Relaxed point defects in Al3InZn2Se8 (C2)

Each is one defect in a periodic cell, named by the atoms that it adds and removes. Nearby atoms may have rearranged, and its site needn't be the most stable one. Unless it was free, the lattice is the bulk crystal's, which may come from another functional.

One Se vacancy (Al12In4Se31Zn8, charge +2), relaxed in r2SCAN+rVV10:
55
Lattice="0 -11.1035 0 -4.9754 -5.5517 9.8068 -7.5099 0 -9.9445" pbc="T T T"
Se -6.907 -6.87 -8.122
Se -7.031 -1.322 -8.085
Al -6.301 -10.976 -6.31
Al -6.297 -5.402 -6.335
Se -8.068 -9.44 -5.734
Se -8.108 -3.941 -5.716
In -3.763 -8.324 -4.977
Se -5.705 -6.666 -4.345
Se -5.719 -1.168 -4.327
Al -7.487 -8.192 -3.733
Al -7.491 -2.712 -3.72
Se -9.433 -12.574 -3.032
Se -3.193 -9.861 -2.997
Se -9.45 -7.09 -3.002
Se -3.222 -4.283 -2.961
Se -6.641 -9.565 -1.973
Se -6.748 -4.098 -1.939
Zn -8.132 -11.334 -1.444
Zn -8.733 -5.44 -1.291
Zn -2.543 -8.332 -1.18
Zn -2.526 -2.672 -1.208
Se -10.689 -15.158 -0.93
Se -4.455 -12.369 -0.819
Se -4.403 -6.809 -0.809
Al -6.211 -13.763 -0.049
Al -6.179 -8.174 -0.034
Al -0.594 -5.787 0.131
Se -7.948 -6.726 0.616
Se -8.015 -12.36 0.679
Se -1.803 -9.597 0.741
Se -1.857 -3.99 0.767
Zn -9.93 -13.85 0.926
Zn -3.758 -11.018 1.074
Zn -3.83 -5.463 1.128
Zn -9.827 -7.82 1.469
Se -5.732 -9.67 1.8
Se -5.77 -4.12 1.819
Se -9.328 -15.361 2.816
Se -9.301 -9.782 2.78
Se -3.065 -12.581 2.895
Se -3.07 -7.048 2.899
Al -5 -13.79 3.555
Al -5 -8.258 3.573
Se -6.789 -12.261 4.161
Se -6.771 -6.708 4.159
In -2.488 -11.07 4.879
In -8.707 -8.314 4.851
In -2.528 -5.585 4.935
Se -4.439 -9.493 5.616
Se -4.442 -3.924 5.579
Al -6.252 -11.001 6.162
Al -6.199 -5.487 6.189
Se -5.482 -12.476 7.905
Se -5.481 -6.922 7.963
Al -4.984 -16.497 9.774

One Se vacancy (Al12In4Se31Zn8, charge -2), relaxed in r2SCAN+rVV10:
55
Lattice="0 -11.1035 0 -4.9754 -5.5517 9.8068 -7.5099 0 -9.9445" pbc="T T T"
Al -7.499 -10.965 -9.875
Al -7.523 -5.429 -9.906
Se -6.979 -6.918 -8.045
Se -6.975 -1.094 -7.908
Al -6.24 -5.461 -6.291
Al -6.701 -10.445 -5.859
Se -8.047 -3.943 -5.69
In -9.467 -10.946 -5.452
In -9.943 -5.63 -5.013
In -3.861 -2.694 -4.939
Se -5.576 -6.604 -4.267
Se -5.812 -12.211 -4.245
Al -7.158 -8.51 -3.99
Al -7.569 -2.641 -3.65
Se -9.497 -12.499 -3.16
Se -9.181 -7.24 -3.184
Se -3.168 -9.771 -3.015
Se -3.088 -4.235 -2.999
Se -6.772 -9.685 -1.855
Se -6.794 -4.114 -1.942
Zn -8.791 -11.04 -1.288
Zn -8.73 -5.597 -1.309
Zn -2.524 -8.241 -1.143
Zn -2.477 -2.709 -1.123
Se -10.667 -15.217 -0.939
Se -4.453 -12.421 -0.835
Se -10.721 -9.583 -0.807
Se -4.481 -6.832 -0.809
Al -6.276 -13.756 -0.081
Al -6.294 -8.196 -0.057
Se -8.085 -12.392 0.639
Se -1.844 -9.616 0.738
Se -8.085 -6.82 0.677
Se -1.829 -4.09 0.764
Zn -9.978 -13.876 0.978
Zn -3.786 -11.089 1.091
Zn -10.128 -8.124 1.08
Zn -3.805 -5.482 1.087
Se -5.736 -9.662 1.793
Se -5.816 -4.157 1.778
Se -3.113 -12.69 2.825
Se -9.332 -9.739 2.83
Se -9.519 -15.376 2.898
Se -3.098 -7.058 2.899
Al -4.995 -13.842 3.522
Al -5.004 -8.301 3.604
Se -6.713 -12.258 4.157
Se -6.784 -6.735 4.202
In -8.702 -13.816 4.743
Se -4.278 -9.592 5.475
Se -4.418 -3.999 5.547
Al -6.1 -10.989 6.154
Al -6.216 -5.481 6.211
Se -5.51 -12.433 7.974
Se -5.481 -6.884 7.991

One Se vacancy (Al12In4Se31Zn8, charge -1, atomic moments summing to 0.5 μB), loosely relaxed in r2SCAN+rVV10:
55
Lattice="0 -11.1035 0 -4.9754 -5.5517 9.8068 -7.5099 0 -9.9445" pbc="T T T"
Al -7.509 -10.958 -9.911
Se -7.002 -6.904 -8.063
Se -7.011 -1.199 -7.984
Al -6.261 -5.468 -6.304
Al -6.701 -10.729 -6.041
Se -8.047 -3.94 -5.683
In -9.486 -10.929 -5.326
In -9.969 -5.599 -5.032
In -3.822 -2.705 -4.964
Se -5.795 -12.228 -4.26
Se -5.65 -6.674 -4.286
Al -7.317 -8.439 -3.892
Al -7.55 -2.663 -3.642
Se -9.475 -12.495 -3.139
Se -9.286 -7.186 -3.144
Se -3.159 -9.794 -2.988
Se -3.081 -4.237 -3.016
Se -6.766 -9.695 -1.891
Se -6.776 -4.119 -1.928
Zn -8.729 -5.556 -1.276
Zn -8.778 -11.034 -1.244
Zn -2.512 -8.227 -1.143
Zn -2.482 -2.705 -1.132
Se -10.668 -15.201 -0.928
Se -4.45 -12.41 -0.825
Se -10.712 -9.583 -0.823
Se -4.471 -6.82 -0.822
Al -6.268 -13.747 -0.068
Al -6.279 -8.185 -0.076
Al -0.021 -5.413 0.023
Se -8.088 -12.4 0.664
Se -1.822 -9.6 0.745
Se -8.07 -6.817 0.679
Se -1.826 -4.067 0.763
Zn -10.012 -13.85 0.987
Zn -3.76 -11.067 1.084
Zn -10.068 -8.173 1.066
Zn -3.791 -5.473 1.077
Se -5.73 -9.663 1.77
Se -5.779 -4.121 1.802
Se -9.325 -9.776 2.837
Se -9.578 -15.365 2.929
Se -3.066 -12.615 2.871
Se -3.076 -7.055 2.887
Al -4.966 -13.803 3.543
Al -4.989 -8.29 3.57
Se -6.728 -12.258 4.156
Se -6.768 -6.724 4.182
In -8.698 -13.84 4.795
Se -4.258 -9.572 5.47
Se -4.412 -3.967 5.566
Al -6.091 -10.995 6.148
Al -6.201 -5.477 6.2
Se -5.496 -12.432 7.964
Se -5.478 -6.887 7.976

One Zn vacancy (Al12In4Se32Zn7, charge -1, atomic moments summing to 0.6 μB), relaxed in r2SCAN+rVV10:
55
Lattice="0 -11.1035 0 -4.9754 -5.5517 9.8068 -7.5099 0 -9.9445" pbc="T T T"
Al -7.49 -5.41 -9.862
Se -6.988 -6.882 -8.089
Se -7.006 -1.347 -8.086
Al -6.31 -5.493 -6.374
Al -6.232 -11.017 -6.335
Se -8.043 -9.49 -5.702
Se -8.042 -3.913 -5.687
In -9.975 -5.552 -5.059
In -9.985 -11.091 -5.026
Se -5.703 -6.706 -4.32
Se -5.716 -1.168 -4.3
Al -7.475 -8.23 -3.694
Al -7.494 -2.692 -3.663
Se -9.426 -12.577 -3.015
Se -3.169 -9.779 -2.99
Se -9.415 -7.026 -3.032
Se -3.175 -4.233 -2.973
Se -6.769 -9.66 -1.921
Se -6.742 -4.117 -1.921
Zn -8.731 -11.029 -1.15
Zn -2.468 -8.232 -1.155
Zn -8.757 -5.44 -1.198
Zn -2.481 -2.663 -1.153
Se -10.685 -9.595 -0.884
Se -10.609 -15.076 -0.778
Se -4.441 -12.363 -0.821
Se -4.431 -6.83 -0.808
Al -12.413 -16.468 -0.116
Al -6.258 -13.708 -0.072
Al -6.241 -8.182 -0.078
Se -8.2 -12.571 0.61
Se -1.784 -9.594 0.733
Se -8.038 -6.83 0.671
Se -1.814 -4.019 0.725
Zn -10 -8.242 1.004
Zn -3.722 -11.016 1.059
Zn -3.738 -5.455 1.072
Se -5.725 -9.679 1.768
Se -5.712 -4.098 1.782
Se -9.378 -15.355 2.732
Se -9.32 -9.824 2.819
Se -3.073 -12.578 2.908
Se -3.072 -7.052 2.89
Al -5.018 -8.25 3.544
Al -5.006 -13.791 3.56
Se -6.799 -12.285 4.173
Se -6.782 -6.698 4.163
In -8.793 -13.944 4.726
In -8.744 -8.318 4.807
Se -4.457 -9.498 5.561
Se -4.418 -3.937 5.581
Al -6.236 -11.035 6.191
Al -6.219 -5.451 6.188
Se -5.485 -12.407 7.974
Se -5.469 -6.84 7.963

One Al vacancy (Al11In4Se32Zn8, charge -3), loosely relaxed in r2SCAN+rVV10:
55
Lattice="0 -11.1035 0 -4.9754 -5.5517 9.8068 -7.5099 0 -9.9445" pbc="T T T"
Se -6.986 -6.863 -8.088
Se -6.984 -1.347 -8.137
Al -6.355 -10.987 -6.344
Al -6.232 -5.479 -6.264
Se -8.051 -3.913 -5.719
Se -7.969 -9.478 -5.649
In -9.828 -11.06 -5.077
In -3.934 -8.221 -4.977
In -3.779 -2.795 -5
In -9.925 -5.609 -4.861
Se -5.802 -6.687 -4.325
Se -5.699 -1.177 -4.331
Al -7.484 -2.698 -3.696
Se -9.411 -12.595 -3.028
Se -3.205 -9.778 -3.017
Se -9.249 -7.109 -3.042
Se -3.15 -4.264 -2.982
Se -6.77 -9.647 -1.906
Se -6.771 -4.095 -1.909
Zn -8.789 -5.57 -1.301
Zn -8.614 -10.964 -1.224
Zn -2.533 -8.252 -1.167
Zn -2.5 -2.694 -1.144
Se -10.689 -15.157 -0.871
Se -10.679 -9.626 -0.907
Se -4.444 -12.384 -0.811
Se -4.466 -6.845 -0.79
Al -6.267 -13.727 -0.072
Al -12.464 -10.96 -0.134
Al -6.305 -8.266 -0.128
Al -0.008 -10.947 -0.006
Se -8.077 -12.41 0.69
Se -1.822 -9.596 0.724
Se -8.025 -6.798 0.687
Se -1.812 -4.074 0.732
Zn -9.975 -8.206 0.926
Zn -10.016 -13.836 1.04
Zn -3.778 -11.01 1.083
Zn -3.757 -5.512 1.09
Se -5.709 -9.639 1.828
Se -5.717 -4.105 1.78
Se -9.315 -15.397 2.847
Se -9.327 -9.774 2.766
Se -3.09 -12.579 2.905
Se -3.061 -6.986 2.963
Al -5.013 -13.789 3.556
Al -4.958 -8.248 3.585
Se -6.787 -12.276 4.179
Se -6.765 -6.733 4.188
Se -4.444 -3.937 5.546
Se -4.381 -9.524 5.57
Al -6.185 -11.021 6.162
Al -6.239 -5.425 6.173
Se -5.52 -6.858 7.939
Se -5.51 -12.434 7.954

One Al vacancy (Al11In4Se32Zn8, charge -2, atomic moments summing to 0.6 μB), relaxed in r2SCAN+rVV10:
55
Lattice="0 -11.1035 0 -4.9754 -5.5517 9.8068 -7.5099 0 -9.9445" pbc="T T T"
Al -7.511 -5.418 -9.936
Se -6.986 -6.875 -8.091
Se -6.993 -1.345 -8.13
Al -6.358 -10.973 -6.353
Al -6.215 -5.485 -6.286
Se -7.983 -9.472 -5.661
Se -8.057 -3.961 -5.697
In -9.84 -11.063 -5.103
In -3.946 -8.229 -4.972
In -3.782 -2.794 -4.994
In -9.854 -5.714 -4.859
Se -5.78 -6.645 -4.319
Se -5.716 -1.175 -4.34
Al -7.491 -2.699 -3.695
Se -9.413 -12.579 -3.039
Se -3.205 -9.787 -3.017
Se -3.151 -4.264 -2.978
Se -9.286 -7.206 -2.882
Se -6.986 -9.375 -2.014
Se -6.76 -4.105 -1.915
Zn -8.655 -10.962 -1.239
Zn -2.515 -8.262 -1.172
Zn -8.75 -5.522 -1.23
Zn -2.496 -2.682 -1.172
Se -10.678 -15.157 -0.882
Se -10.697 -9.628 -0.882
Se -4.459 -12.355 -0.83
Se -4.443 -6.839 -0.783
Al -6.254 -13.728 -0.075
Al -6.291 -8.19 -0.079
Se -8.056 -12.376 0.66
Se -1.807 -9.599 0.722
Se -8.036 -6.779 0.736
Se -1.819 -4.053 0.72
Zn -10.002 -13.814 1.025
Zn -9.989 -8.207 0.957
Zn -3.749 -11.023 1.082
Zn -3.742 -5.501 1.109
Se -5.719 -9.662 1.786
Se -5.714 -4.106 1.778
Se -9.318 -15.378 2.838
Se -9.314 -9.774 2.766
Se -3.08 -12.597 2.893
Se -3.05 -7.033 2.955
Al -4.984 -13.823 3.572
Al -4.979 -8.263 3.564
Se -6.775 -12.322 4.191
Se -6.771 -6.737 4.181
Se -4.399 -9.535 5.546
Se -4.384 -4.005 5.55
Al -6.194 -11.037 6.161
Al -6.227 -5.437 6.166
Se -5.489 -6.869 7.926
Se -5.502 -12.441 7.953
Al -4.975 -16.506 9.796

One In vacancy (Al12In3Se32Zn8, charge -3), relaxed in r2SCAN+rVV10:
55
Lattice="0 -11.1035 0 -4.9754 -5.5517 9.8068 -7.5099 0 -9.9445" pbc="T T T"
Se -6.993 -6.884 -8.093
Se -6.977 -1.305 -8.091
Al -6.382 -10.936 -6.27
Al -6.276 -5.476 -6.307
Se -8.029 -3.941 -5.688
Se -8.165 -9.588 -5.632
In -3.765 -2.762 -4.958
Se -5.703 -6.727 -4.302
Se -5.706 -1.177 -4.322
Al -7.501 -8.332 -3.789
Al -7.584 -2.608 -3.635
Se -9.434 -12.453 -3.261
Se -3.167 -9.807 -2.982
Se -9.384 -7.028 -3.048
Se -3.141 -4.277 -2.982
Se -6.776 -9.637 -1.915
Se -6.745 -4.095 -1.937
Zn -8.764 -11.168 -1.376
Zn -8.723 -5.45 -1.249
Zn -2.471 -8.24 -1.146
Zn -2.505 -2.698 -1.148
Se -10.688 -15.146 -0.9
Se -10.657 -9.629 -0.873
Se -4.441 -12.374 -0.792
Se -4.432 -6.822 -0.812
Al -6.245 -13.741 -0.073
Al -6.242 -8.186 -0.074
Al -0.007 -10.95 0.001
Se -8.047 -12.373 0.648
Se -1.828 -9.628 0.725
Se -8.052 -6.816 0.656
Se -1.801 -4.039 0.753
Zn -9.984 -13.801 0.997
Zn -10.01 -8.237 0.992
Zn -3.763 -5.454 1.091
Zn -3.722 -11.168 1.23
Se -5.711 -9.641 1.765
Se -5.733 -4.093 1.791
Se -9.343 -15.382 2.83
Se -9.318 -9.811 2.829
Se -3.101 -7.028 2.896
Se -3.048 -12.449 3.115
Al -4.897 -13.707 3.492
Al -4.985 -8.332 3.636
Se -6.778 -12.277 4.174
Se -6.778 -6.727 4.152
In -8.719 -13.863 4.802
In -2.485 -5.545 4.896
Se -4.323 -9.58 5.484
Se -4.449 -3.944 5.54
Al -6.101 -10.935 6.123
Al -6.209 -5.474 6.157
Se -5.504 -12.405 7.943
Se -5.495 -6.884 7.944
Al -4.973 -10.948 9.797

One In vacancy (Al12In3Se32Zn8, charge -2, atomic moments summing to 0.6 μB), relaxed in r2SCAN+rVV10:
55
Lattice="0 -11.1035 0 -4.9754 -5.5517 9.8068 -7.5099 0 -9.9445" pbc="T T T"
Se -7.003 -6.891 -8.084
Se -6.984 -1.301 -8.105
Al -6.375 -10.955 -6.276
Al -6.272 -5.478 -6.312
Se -8.032 -3.939 -5.702
Se -8.194 -9.675 -5.547
In -9.991 -5.553 -5.047
Se -5.712 -6.732 -4.306
Se -5.678 -1.177 -4.321
Al -7.502 -8.322 -3.766
Al -7.536 -2.624 -3.674
Se -9.421 -12.449 -3.284
Se -3.171 -9.816 -2.975
Se -9.392 -7.031 -3.039
Se -3.133 -4.271 -2.981
Se -6.763 -9.638 -1.91
Se -6.746 -4.082 -1.942
Zn -8.759 -11.109 -1.383
Zn -8.719 -5.452 -1.246
Zn -2.493 -2.693 -1.151
Zn -2.487 -8.242 -1.144
Se -10.676 -15.13 -0.92
Se -10.678 -9.626 -0.88
Se -4.417 -12.363 -0.753
Se -4.442 -6.818 -0.815
Al -6.241 -13.725 -0.076
Al -6.249 -8.179 -0.069
Al -0.011 -5.397 0.005
Se -8.064 -12.365 0.609
Se -1.81 -9.614 0.73
Se -8.055 -6.81 0.662
Se -1.818 -4.029 0.764
Zn -9.996 -13.794 0.992
Zn -10.01 -8.237 0.987
Zn -3.767 -5.465 1.088
Zn -3.728 -11.098 1.235
Se -5.722 -9.637 1.772
Se -5.726 -4.082 1.792
Se -9.36 -15.372 2.824
Se -9.317 -9.814 2.818
Se -3.089 -7.035 2.895
Se -3.063 -12.421 3.15
Al -4.938 -13.728 3.522
Al -4.98 -8.321 3.628
Se -6.795 -12.279 4.168
Se -6.763 -6.724 4.155
In -8.729 -13.878 4.812
In -8.721 -8.325 4.834
Se -4.29 -9.678 5.412
Se -4.439 -3.938 5.55
Al -6.115 -10.957 6.129
Al -6.209 -5.47 6.162
Se -5.483 -6.886 7.935
Se -5.51 -12.41 7.955
Al -4.973 -16.494 9.79

One interstitial Se atom (Al12In4Se33Zn8, charge -2), loosely relaxed in r2SCAN+rVV10:
57
Lattice="0 -11.1035 0 -4.9754 -5.5517 9.8068 -7.5099 0 -9.9445" pbc="T T T"
Se -7.02 -6.905 -8.089
Se -7.652 -0.882 -8.124
Se -5.526 -2.205 -6.813
Al -6.166 -5.493 -6.345
Al -6.325 -11.137 -6.244
Se -7.971 -3.935 -5.688
Se -8.046 -9.42 -5.641
In -9.955 -11.074 -5.073
In -3.854 -2.838 -5.063
In -3.829 -8.297 -5.031
In -9.912 -5.525 -5.004
Se -5.753 -6.722 -4.258
Se -5.841 -12 -3.897
Al -7.445 -2.587 -3.661
Al -7.53 -8.23 -3.62
Se -9.515 -12.628 -3.081
Se -3.181 -9.766 -3.026
Se -9.48 -7.048 -2.977
Se -3.129 -4.207 -2.979
Se -6.794 -4.148 -1.959
Se -6.764 -9.595 -1.844
Zn -8.718 -11.089 -1.305
Zn -2.58 -8.078 -1.305
Zn -8.773 -5.495 -1.176
Zn -2.411 -2.673 -1.141
Se -10.671 -15.091 -0.905
Se -4.481 -6.671 -0.862
Se -4.378 -12.409 -0.778
Se -10.626 -9.627 -0.835
Al -6.174 -13.82 -0.125
Al -12.455 -10.961 -0.111
Al -0.132 -10.711 -0.077
Al -6.188 -8.094 -0.058
Se -7.981 -12.475 0.537
Se -1.964 -9.357 0.592
Se -8.023 -6.858 0.682
Se -1.757 -4.034 0.759
Zn -9.995 -13.781 1.022
Zn -3.719 -10.969 1.055
Zn -9.499 -8.802 1.117
Zn -3.705 -5.459 1.09
Se -5.679 -9.602 1.781
Se -5.713 -4.149 1.788
Se -9.39 -15.361 2.822
Se -3.14 -12.567 2.901
Se -8.938 -10.543 2.885
Se -3.041 -7.009 2.926
Al -4.99 -13.854 3.575
Al -4.989 -8.191 3.573
Se -6.78 -6.72 4.175
Se -6.71 -12.355 4.256
Se -4.415 -9.472 5.565
Se -4.413 -3.964 5.579
Al -6.231 -5.46 6.14
Al -6.192 -10.985 6.183
Se -5.469 -12.391 7.943
Se -5.496 -6.782 7.955

One interstitial Se atom (Al12In4Se33Zn8, charge -1, atomic moments summing to 0.7 μB), relaxed in r2SCAN+rVV10:
57
Lattice="0 -11.1035 0 -4.9754 -5.5517 9.8068 -7.5099 0 -9.9445" pbc="T T T"
Se -7.007 -6.891 -8.086
Se -7.704 -0.82 -8.053
Se -5.731 -2.216 -7.078
Al -6.18 -5.481 -6.339
Al -6.3 -11.079 -6.216
Se -8.008 -3.971 -5.662
Se -8.042 -9.422 -5.604
In -3.925 -2.73 -5.108
In -9.985 -11.058 -5.033
In -3.817 -8.314 -4.991
In -9.953 -5.56 -4.976
Se -5.736 -6.708 -4.262
Se -5.766 -12.101 -3.975
Al -7.457 -2.647 -3.656
Al -7.509 -8.218 -3.599
Se -9.475 -12.63 -3.065
Se -3.186 -9.792 -2.994
Se -3.17 -4.167 -3.026
Se -9.465 -7.055 -2.947
Se -6.728 -9.631 -1.865
Se -6.763 -4.134 -1.924
Zn -8.688 -11.104 -1.284
Zn -2.533 -8.113 -1.28
Zn -8.722 -5.495 -1.177
Zn -2.451 -2.695 -1.159
Se -10.636 -15.111 -0.887
Se -10.615 -9.654 -0.9
Se -4.427 -6.693 -0.856
Se -4.395 -12.397 -0.765
Al -6.186 -13.79 -0.076
Al -12.454 -10.957 -0.125
Al -6.131 -8.127 -0.076
Se -8.002 -12.445 0.614
Se -1.914 -9.413 0.629
Se -7.95 -6.857 0.675
Se -1.746 -4.018 0.753
Zn -10 -13.788 1.043
Zn -9.443 -8.754 0.97
Zn -3.722 -10.987 1.078
Zn -3.686 -5.455 1.1
Se -5.677 -9.622 1.778
Se -5.702 -4.148 1.797
Se -9.361 -15.377 2.836
Se -3.158 -12.565 2.942
Se -8.953 -10.367 2.909
Se -3.053 -7.025 2.936
Al -5.013 -13.857 3.599
Al -5.012 -8.201 3.569
Se -6.748 -12.342 4.233
Se -6.807 -6.705 4.153
Se -4.446 -9.459 5.573
Se -4.43 -3.968 5.604
Al -6.242 -5.476 6.146
Al -6.237 -10.969 6.176
Se -5.469 -12.382 7.923
Se -5.492 -6.822 7.947
Al -5.069 -16.291 9.676

One interstitial Zn atom (Al12In4Se32Zn9, charge +2), loosely relaxed in r2SCAN+rVV10:
57
Lattice="0 -11.1035 0 -4.9754 -5.5517 9.8068 -7.5099 0 -9.9445" pbc="T T T"
Se -7.007 -6.881 -8.074
Se -7.021 -1.341 -8.107
Al -6.292 -11.029 -6.343
Al -6.314 -5.512 -6.279
Se -8.054 -9.474 -5.725
Se -8.042 -3.928 -5.712
In -9.992 -11.092 -5.049
In -9.986 -5.55 -5.034
In -3.851 -8.415 -4.924
In -3.728 -2.674 -4.85
Se -5.7 -6.706 -4.268
Se -5.734 -1.125 -4.295
Al -7.512 -8.242 -3.697
Al -7.492 -2.687 -3.686
Se -9.447 -12.599 -3.046
Se -9.435 -7.039 -3.02
Se -3.169 -9.835 -2.925
Se -3.211 -4.276 -2.937
Se -6.752 -9.665 -1.938
Se -6.758 -4.117 -1.933
Zn -8.768 -10.955 -1.332
Zn -8.746 -5.452 -1.224
Zn -2.483 -8.243 -1.132
Zn -2.463 -2.695 -1.13
Se -10.693 -15.143 -0.903
Se -10.702 -9.599 -0.889
Se -4.43 -12.376 -0.847
Se -4.427 -6.82 -0.82
Al -6.277 -8.122 -0.152
Al -6.15 -13.794 -0.092
Al -0.017 -5.401 0.009
Se -8.104 -12.476 0.52
Se -8.039 -6.794 0.684
Se -1.783 -9.583 0.76
Se -1.803 -4.041 0.768
Zn -10.027 -8.136 0.884
Zn -3.624 -11.107 1.023
Zn -10.117 -13.877 1.056
Zn -3.73 -5.48 1.072
Se -5.598 -9.596 1.736
Se -5.73 -4.134 1.786
Zn -7.478 -11.024 2.314
Se -9.301 -15.394 2.818
Se -3.047 -12.601 2.897
Se -9.419 -9.666 2.879
Se -3.058 -7.045 2.9
Al -4.937 -13.859 3.537
Al -4.99 -8.188 3.623
Se -6.782 -6.668 4.16
Se -6.766 -12.355 4.278
Se -4.436 -9.478 5.585
Se -4.412 -3.921 5.59
Al -6.195 -5.451 6.203
Al -6.205 -10.961 6.271
Se -5.479 -6.892 7.947
Se -5.479 -12.442 7.963
Al -4.98 -16.505 9.792

One interstitial Zn atom (Al12In4Se32Zn9, charge +1, atomic moments summing to 0.6 μB), relaxed in r2SCAN+rVV10:
57
Lattice="0 -11.1035 0 -4.9754 -5.5517 9.8068 -7.5099 0 -9.9445" pbc="T T T"
Al -7.511 -5.416 -9.927
Se -6.965 -6.867 -8.058
Se -7.034 -1.343 -8.129
Al -6.388 -11.002 -6.355
Al -6.265 -5.468 -6.277
Se -8.125 -9.405 -5.764
Se -8.049 -3.931 -5.717
In -9.974 -5.562 -5.064
In -9.997 -11.079 -5.039
In -3.853 -8.422 -4.933
In -3.661 -2.451 -4.559
Se -5.959 -12.123 -4.307
Se -5.707 -6.718 -4.272
Al -7.523 -8.244 -3.713
Al -7.568 -2.65 -3.7
Se -9.535 -12.595 -3.02
Se -3.135 -9.857 -2.962
Se -9.442 -7.038 -3.028
Se -3.194 -4.455 -2.86
Se -6.788 -4.09 -1.958
Se -6.763 -9.658 -1.939
Zn -8.777 -10.955 -1.334
Zn -2.481 -8.249 -1.163
Zn -8.739 -5.47 -1.224
Zn -2.453 -2.793 -1.171
Se -10.689 -15.165 -0.901
Se -4.393 -12.402 -0.88
Se -10.697 -9.586 -0.86
Se -4.44 -6.851 -0.8
Al -6.144 -13.775 -0.119
Al -6.293 -8.14 -0.13
Se -8.095 -12.462 0.532
Se -1.777 -9.599 0.726
Se -8.052 -6.803 0.688
Se -1.785 -4.059 0.786
Zn -3.623 -11.119 0.998
Zn -10.01 -8.195 0.98
Zn -10.102 -13.884 1.05
Zn -3.722 -5.494 1.076
Se -5.595 -9.621 1.735
Se -5.719 -4.114 1.754
Zn -7.532 -10.979 2.342
Se -9.348 -15.414 2.824
Se -3.043 -12.59 2.893
Se -2.987 -7.071 2.868
Se -9.386 -9.587 3.022
Al -4.927 -13.861 3.524
Al -4.95 -8.175 3.596
Se -6.629 -6.577 4.028
Se -6.759 -12.377 4.267
Se -4.463 -9.494 5.57
Se -4.371 -3.907 5.582
Al -6.157 -5.471 6.121
Al -6.195 -11.019 6.296
Se -5.494 -6.907 7.905
Se -5.431 -12.489 7.992
Al -4.985 -16.538 9.757

One interstitial Al atom (Al13In4Se32Zn8, charge +3), loosely relaxed in r2SCAN+rVV10:
57
Lattice="0 -11.1035 0 -4.9754 -5.5517 9.8068 -7.5099 0 -9.9445" pbc="T T T"
Se -7.015 -6.868 -8.141
Se -7.024 -1.306 -8.126
Al -6.297 -5.351 -6.481
Al -6.319 -10.963 -6.382
Se -8.093 -9.427 -5.768
Se -8.06 -3.888 -5.775
Se -5.723 -6.757 -4.432
Se -5.716 -12.176 -4.335
Al -7.512 -2.586 -3.833
Al -7.594 -8.29 -3.702
Se -9.441 -12.573 -3.074
Se -9.473 -7.015 -3.093
Se -3.122 -4.095 -3.066
Se -3.205 -9.816 -2.997
Al -5.023 -5.439 -2.513
Se -6.762 -9.654 -1.969
Se -6.87 -4.033 -1.931
Zn -8.761 -11.009 -1.255
Zn -2.339 -8.312 -1.27
Zn -8.926 -5.56 -1.197
Se -10.688 -9.572 -0.956
Zn -2.463 -2.51 -1.005
Se -10.716 -15.095 -0.944
Se -4.462 -12.304 -0.885
Se -4.416 -6.867 -0.739
Al -6.394 -8.215 -0.091
Al -6.193 -13.63 0
Se -8.059 -12.348 0.632
Se -1.815 -9.544 0.713
Se -8.081 -6.775 0.677
Se -1.794 -4.02 0.714
Zn -10.007 -13.76 0.95
Zn -10.052 -8.214 0.935
Zn -3.759 -10.966 1.03
Zn -3.729 -5.349 1.182
Se -5.735 -9.625 1.735
Se -5.754 -4.092 1.765
Se -9.343 -15.352 2.745
Se -9.279 -9.802 2.737
Se -3.07 -12.548 2.836
Se -3.052 -7.026 2.849
Al -4.981 -13.762 3.519
Al -5.01 -8.209 3.504
Se -6.795 -12.219 4.074
Se -6.762 -6.646 4.123
In -8.792 -8.165 4.621
In -8.606 -13.956 4.73
In -2.516 -5.505 4.848
In -2.518 -11.072 4.86
Se -4.472 -9.449 5.536
Se -4.443 -3.885 5.549
Al -6.18 -11.052 6.091
Al -6.203 -5.444 6.169
Se -5.477 -12.4 7.89
Se -5.481 -6.86 7.934
Al -4.986 -16.465 9.785
Al -4.965 -10.923 9.757

One interstitial Al atom (Al13In4Se32Zn8, charge +2, atomic moments summing to 0.6 μB), loosely relaxed in r2SCAN+rVV10:
57
Lattice="0 -11.1035 0 -4.9754 -5.5517 9.8068 -7.5099 0 -9.9445" pbc="T T T"
Se -7.031 -6.889 -8.15
Se -7.031 -1.308 -8.116
Al -6.288 -5.368 -6.494
Al -6.39 -10.963 -6.339
Se -8.155 -9.395 -5.768
Se -8.051 -3.898 -5.77
Se -5.727 -6.78 -4.425
Se -5.897 -12.068 -4.262
Al -7.557 -2.568 -3.824
Al -7.602 -8.295 -3.692
Se -9.477 -7.009 -3.087
Se -3.132 -4.11 -3.107
Se -9.51 -12.595 -3.043
Se -3.166 -9.849 -3.019
Al -5 -5.434 -2.522
Se -6.78 -9.646 -1.939
Se -6.871 -4.043 -1.936
Zn -8.785 -11.017 -1.251
Zn -2.366 -8.329 -1.277
Zn -8.921 -5.576 -1.18
Zn -2.472 -2.58 -1.098
Se -10.706 -9.569 -0.955
Se -10.716 -15.116 -0.929
Se -4.442 -12.313 -0.895
Se -4.431 -6.873 -0.732
Al -6.407 -8.213 -0.059
Al -6.18 -13.633 -0.026
Se -8.056 -12.372 0.619
Se -1.816 -9.562 0.704
Se -8.104 -6.789 0.708
Se -1.789 -4.01 0.699
Zn -10.012 -13.774 0.965
Zn -3.761 -10.978 1.027
Zn -10.058 -8.274 0.991
Zn -3.713 -5.356 1.184
Se -5.714 -9.613 1.76
Se -5.73 -4.071 1.757
Se -9.288 -9.891 2.706
Se -9.388 -15.375 2.771
Se -3.056 -12.537 2.842
Se -2.962 -7.033 2.822
Al -4.961 -13.758 3.529
Al -4.941 -8.178 3.509
Se -6.789 -12.232 4.078
Se -6.534 -6.515 4.07
In -8.798 -7.973 4.5
In -8.61 -13.967 4.733
In -2.503 -5.502 4.831
In -2.538 -11.074 4.893
Se -4.483 -9.45 5.546
Se -4.369 -14.935 5.574
Al -6.207 -11.049 6.104
Al -6.118 -5.425 6.146
Se -5.498 -12.415 7.894
Se -5.471 -6.87 7.925
Al -4.991 -16.493 9.783
Al -4.973 -10.936 9.754
